Relaxed structures: W3FeB3

In W3FeB3, one W atom in 18 (15-fold site) was replaced by V or Mo. All runs used one cell of 42 atoms, in which the atoms and the lattice relaxed.

W3FeB3 (Cmcm), relaxed in r2SCAN:
{"group": "Cmcm", "cell": {"a": 3.16, "b": 8.45, "c": 10.737}, "sites": [["B", "4c", 0, 0.2893, 0.75], ["B", "8f", 0, 0.4137, 0.6023], ["Fe", "4a", 0, 0, 0], ["W", "4c", 0, 0.0047, 0.25], ["W", "8f", 0, 0.2902, 0.1055]]}

W3FeB3 (Cmcm), relaxed in PBEsol:
{"group": "Cmcm", "cell": {"a": 3.152, "b": 8.428, "c": 10.707}, "sites": [["B", "4c", 0, 0.2891, 0.75], ["B", "8f", 0, 0.4137, 0.6023], ["Fe", "4a", 0, 0, 0], ["W", "4c", 0, 0.0044, 0.25], ["W", "8f", 0, 0.29, 0.1056]]}

W3FeB3 (Cmcm), relaxed in r2SCAN+SOC:
{"group": "Cmcm", "cell": {"a": 3.161, "b": 8.444, "c": 10.733}, "sites": [["B", "4c", 0, 0.2894, 0.75], ["B", "8f", 0, 0.4139, 0.6021], ["Fe", "4a", 0, 0, 0], ["W", "4c", 0, 0.0045, 0.25], ["W", "8f", 0, 0.2901, 0.1055]]}

W3FeB3 (Cmcm), relaxed in HSE06:
{"group": "Cmcm", "cell": {"a": 3.15, "b": 8.426, "c": 10.697}, "sites": [["B", "4c", 0, 0.2896, 0.75], ["B", "8f", 0, 0.4152, 0.601], ["Fe", "4a", 0, 0, 0], ["W", "4c", 0, 0.005, 0.25], ["W", "8f", 0, 0.2902, 0.1047]]}

W3FeB3 (Cmcm), relaxed in HISS:
{"group": "Cmcm", "cell": {"a": 3.14, "b": 8.386, "c": 10.658}, "sites": [["B", "4c", 0, 0.2899, 0.75], ["B", "8f", 0, 0.4155, 0.6007], ["Fe", "4a", 0, 0, 0], ["W", "4c", 0, 0.0045, 0.25], ["W", "8f", 0, 0.2908, 0.1046]]}

V substituting for W (15-fold site) in W3FeB3 (Cmcm), 1 in 18, relaxed in r2SCAN:
{"group": "Amm2", "cell": {"a": 10.716, "b": 9.468, "c": 8.429}, "sites": [["B", "2a", 0, 0, 0.0442], ["B", "2b", 0.5, 0, 0.6209], ["B", "4c", 0.1486, 0, 0.9191], ["B", "4c", 0.3525, 0, 0.7464], ["B", "4d", 0, 0.1667, 0.5438], ["B", "4e", 0.5, 0.1652, 0.1258], ["B", "8f", 0.1479, 0.1666, 0.4193], ["B", "8f", 0.3551, 0.1652, 0.2482], ["Fe", "4c", 0.2515, 0, 0.3338], ["Fe", "8f", 0.2503, 0.1672, 0.8329], ["V", "2b", 0.5, 0, 0.3271], ["W", "2a", 0, 0, 0.3371], ["W", "4c", 0.1449, 0, 0.6235], ["W", "4c", 0.3562, 0, 0.0443], ["W", "4d", 0, 0.1664, 0.8377], ["W", "4e", 0.5, 0.1664, 0.8297], ["W", "8f", 0.1456, 0.1669, 0.1236], ["W", "8f", 0.3565, 0.1661, 0.5417]]}

V substituting for W (15-fold site) in W3FeB3 (Cmcm), 1 in 18, relaxed in PBEsol:
{"group": "Amm2", "cell": {"a": 10.686, "b": 9.446, "c": 8.406}, "sites": [["B", "2a", 0, 0, 0.0444], ["B", "2b", 0.5, 0, 0.6207], ["B", "4c", 0.1485, 0, 0.9192], ["B", "4c", 0.3526, 0, 0.7463], ["B", "4d", 0, 0.1667, 0.5441], ["B", "4e", 0.5, 0.1652, 0.1257], ["B", "8f", 0.1479, 0.1666, 0.4193], ["B", "8f", 0.3552, 0.1652, 0.2482], ["Fe", "4c", 0.2516, 0, 0.3338], ["Fe", "8f", 0.2503, 0.1671, 0.8329], ["V", "2b", 0.5, 0, 0.3271], ["W", "2a", 0, 0, 0.3369], ["W", "4c", 0.1448, 0, 0.6234], ["W", "4c", 0.3563, 0, 0.0444], ["W", "4d", 0, 0.1664, 0.8374], ["W", "4e", 0.5, 0.1664, 0.8299], ["W", "8f", 0.1455, 0.1669, 0.1234], ["W", "8f", 0.3567, 0.1662, 0.5418]]}

V substituting for W (15-fold site) in W3FeB3 (Cmcm), 1 in 18, relaxed in r2SCAN+SOC:
{"group": "Amm2", "cell": {"a": 10.71, "b": 9.472, "c": 8.424}, "sites": [["B", "2a", 0, 0, 0.0441], ["B", "2b", 0.5, 0, 0.6208], ["B", "4c", 0.1487, 0, 0.919], ["B", "4c", 0.3524, 0, 0.7465], ["B", "4d", 0, 0.1667, 0.5438], ["B", "4e", 0.5, 0.1651, 0.1259], ["B", "8f", 0.1481, 0.1666, 0.4191], ["B", "8f", 0.355, 0.1652, 0.2483], ["Fe", "4c", 0.2515, 0, 0.3337], ["Fe", "8f", 0.2503, 0.1671, 0.8329], ["V", "2b", 0.5, 0, 0.3271], ["W", "2a", 0, 0, 0.3371], ["W", "4c", 0.1449, 0, 0.6234], ["W", "4c", 0.3562, 0, 0.0443], ["W", "4d", 0, 0.1664, 0.8376], ["W", "4e", 0.5, 0.1664, 0.8296], ["W", "8f", 0.1456, 0.1669, 0.1235], ["W", "8f", 0.3565, 0.1662, 0.5419]]}

V substituting for W (15-fold site) in W3FeB3 (Cmcm), 1 in 18, relaxed in HSE06:
{"group": "Amm2", "cell": {"a": 10.671, "b": 9.44, "c": 8.404}, "sites": [["B", "2a", 0, 0, 0.0438], ["B", "2b", 0.5, 0, 0.6215], ["B", "4c", 0.1501, 0, 0.9175], ["B", "4c", 0.3511, 0, 0.7478], ["B", "4d", 0, 0.1667, 0.5434], ["B", "4e", 0.5, 0.1649, 0.1265], ["B", "8f", 0.1493, 0.1666, 0.4178], ["B", "8f", 0.354, 0.1648, 0.2497], ["Fe", "4c", 0.2514, 0, 0.3338], ["Fe", "8f", 0.2504, 0.1672, 0.8329], ["V", "2b", 0.5, 0, 0.327], ["W", "2a", 0, 0, 0.3372], ["W", "4c", 0.1455, 0, 0.6235], ["W", "4c", 0.3556, 0, 0.0442], ["W", "4d", 0, 0.1664, 0.8376], ["W", "4e", 0.5, 0.1663, 0.8298], ["W", "8f", 0.1462, 0.167, 0.1235], ["W", "8f", 0.356, 0.1661, 0.5416]]}

V substituting for W (15-fold site) in W3FeB3 (Cmcm), 1 in 18, relaxed in HISS:
{"group": "Amm2", "cell": {"a": 10.627, "b": 9.409, "c": 8.369}, "sites": [["B", "2a", 0, 0, 0.0436], ["B", "2b", 0.5, 0, 0.622], ["B", "4c", 0.1505, 0, 0.9175], ["B", "4c", 0.3508, 0, 0.748], ["B", "4d", 0, 0.1668, 0.5432], ["B", "4e", 0.5, 0.1648, 0.1268], ["B", "8f", 0.1496, 0.1667, 0.4177], ["B", "8f", 0.3537, 0.1646, 0.2498], ["Fe", "4c", 0.2512, 0, 0.3339], ["Fe", "8f", 0.2503, 0.1671, 0.8328], ["V", "2b", 0.5, 0, 0.3272], ["W", "2a", 0, 0, 0.337], ["W", "4c", 0.1455, 0, 0.6241], ["W", "4c", 0.3555, 0, 0.0433], ["W", "4d", 0, 0.1663, 0.8374], ["W", "4e", 0.5, 0.1662, 0.8301], ["W", "8f", 0.1464, 0.167, 0.1242], ["W", "8f", 0.356, 0.166, 0.541]]}

Mo substituting for W (15-fold site) in W3FeB3 (Cmcm), 1 in 18, relaxed in r2SCAN:
{"group": "Amm2", "cell": {"a": 10.74, "b": 9.475, "c": 8.45}, "sites": [["B", "2a", 0, 0, 0.044], ["B", "2b", 0.5, 0, 0.6231], ["B", "4c", 0.1477, 0, 0.9196], ["B", "4c", 0.3526, 0, 0.7472], ["B", "4d", 0, 0.1666, 0.544], ["B", "4e", 0.5, 0.1668, 0.1225], ["B", "8f", 0.1477, 0.1667, 0.4196], ["B", "8f", 0.3522, 0.1667, 0.2468], ["Fe", "4c", 0.2501, 0, "1/3"], ["Fe", "8f", 0.25, 0.1666, 0.8333], ["Mo", "2b", 0.5, 0, 0.3278], ["W", "2a", 0, 0, 0.3382], ["W", "4c", 0.1445, 0, 0.6236], ["W", "4c", 0.3555, 0, 0.0434], ["W", "4d", 0, 0.1667, 0.838], ["W", "4e", 0.5, 0.1668, 0.829], ["W", "8f", 0.1445, 0.1668, 0.1235], ["W", "8f", 0.3554, 0.1665, 0.5431]]}

Mo substituting for W (15-fold site) in W3FeB3 (Cmcm), 1 in 18, relaxed in PBEsol:
{"group": "Amm2", "cell": {"a": 10.709, "b": 9.454, "c": 8.426}, "sites": [["B", "2a", 0, 0, 0.0442], ["B", "2b", 0.5, 0, 0.6228], ["B", "4c", 0.1477, 0, 0.9196], ["B", "4c", 0.3526, 0, 0.7472], ["B", "4d", 0, 0.1666, 0.5442], ["B", "4e", 0.5, 0.1668, 0.1225], ["B", "8f", 0.1476, 0.1667, 0.4197], ["B", "8f", 0.3524, 0.1666, 0.2468], ["Fe", "4c", 0.2502, 0, 0.3333], ["Fe", "8f", 0.25, 0.1667, 0.8333], ["Mo", "2b", 0.5, 0, 0.328], ["W", "2a", 0, 0, 0.3379], ["W", "4c", 0.1444, 0, 0.6235], ["W", "4c", 0.3557, 0, 0.0436], ["W", "4d", 0, 0.1667, 0.8377], ["W", "4e", 0.5, 0.1668, 0.8293], ["W", "8f", 0.1444, 0.1668, 0.1233], ["W", "8f", 0.3556, 0.1664, 0.5432]]}

Mo substituting for W (15-fold site) in W3FeB3 (Cmcm), 1 in 18, relaxed in r2SCAN+SOC:
{"group": "Amm2", "cell": {"a": 10.736, "b": 9.48, "c": 8.443}, "sites": [["B", "2a", 0, 0, 0.0439], ["B", "2b", 0.5, 0, 0.6231], ["B", "4c", 0.1478, 0, 0.9194], ["B", "4c", 0.3525, 0, 0.7473], ["B", "4d", 0, 0.1666, 0.544], ["B", "4e", 0.5, 0.1668, 0.1226], ["B", "8f", 0.1478, 0.1667, 0.4195], ["B", "8f", 0.3521, 0.1667, 0.247], ["Fe", "4c", 0.2501, 0, 0.3333], ["Fe", "8f", 0.25, 0.1666, 0.8333], ["Mo", "2b", 0.5, 0, 0.328], ["W", "2a", 0, 0, 0.338], ["W", "4c", 0.1445, 0, 0.6236], ["W", "4c", 0.3555, 0, 0.0433], ["W", "4d", 0, 0.1667, 0.8378], ["W", "4e", 0.5, 0.1668, 0.8291], ["W", "8f", 0.1445, 0.1668, 0.1235], ["W", "8f", 0.3554, 0.1665, 0.5432]]}

Mo substituting for W (15-fold site) in W3FeB3 (Cmcm), 1 in 18, relaxed in HSE06:
{"group": "Amm2", "cell": {"a": 10.702, "b": 9.445, "c": 8.422}, "sites": [["B", "2a", 0, 0, 0.0438], ["B", "2b", 0.5, 0, 0.6231], ["B", "4c", 0.149, 0, 0.9182], ["B", "4c", 0.3515, 0, 0.7486], ["B", "4d", 0, 0.1666, 0.5438], ["B", "4e", 0.5, 0.1667, 0.123], ["B", "8f", 0.149, 0.1668, 0.4182], ["B", "8f", 0.351, 0.1665, 0.2483], ["Fe", "4c", 0.2501, 0, 0.3334], ["Fe", "8f", 0.25, 0.1666, 0.8332], ["Mo", "2b", 0.5, 0, 0.3274], ["W", "2a", 0, 0, 0.3385], ["W", "4c", 0.1453, 0, 0.6237], ["W", "4c", 0.3548, 0, 0.0434], ["W", "4d", 0, 0.1667, 0.8382], ["W", "4e", 0.5, 0.1667, 0.8287], ["W", "8f", 0.1452, 0.1668, 0.1236], ["W", "8f", 0.3548, 0.1664, 0.543]]}

Mo substituting for W (15-fold site) in W3FeB3 (Cmcm), 1 in 18, relaxed in HISS:
{"group": "Amm2", "cell": {"a": 10.663, "b": 9.414, "c": 8.38}, "sites": [["B", "2a", 0, 0, 0.0433], ["B", "2b", 0.5, 0, 0.6235], ["B", "4c", 0.1494, 0, 0.9177], ["B", "4c", 0.3512, 0, 0.7491], ["B", "4d", 0, 0.1666, 0.5434], ["B", "4e", 0.5, 0.1667, 0.1234], ["B", "8f", 0.1493, 0.1669, 0.4178], ["B", "8f", 0.3506, 0.1665, 0.2487], ["Fe", "4c", 0.25, 0, 0.3334], ["Fe", "8f", 0.25, 0.1666, 0.8332], ["Mo", "2b", 0.5, 0, 0.3281], ["W", "2a", 0, 0, 0.3378], ["W", "4c", 0.1454, 0, 0.6242], ["W", "4c", 0.3547, 0, 0.0427], ["W", "4d", 0, 0.1668, 0.8376], ["W", "4e", 0.5, 0.1667, 0.8292], ["W", "8f", 0.1451, 0.1668, 0.1241], ["W", "8f", 0.3548, 0.1663, 0.5426]]}
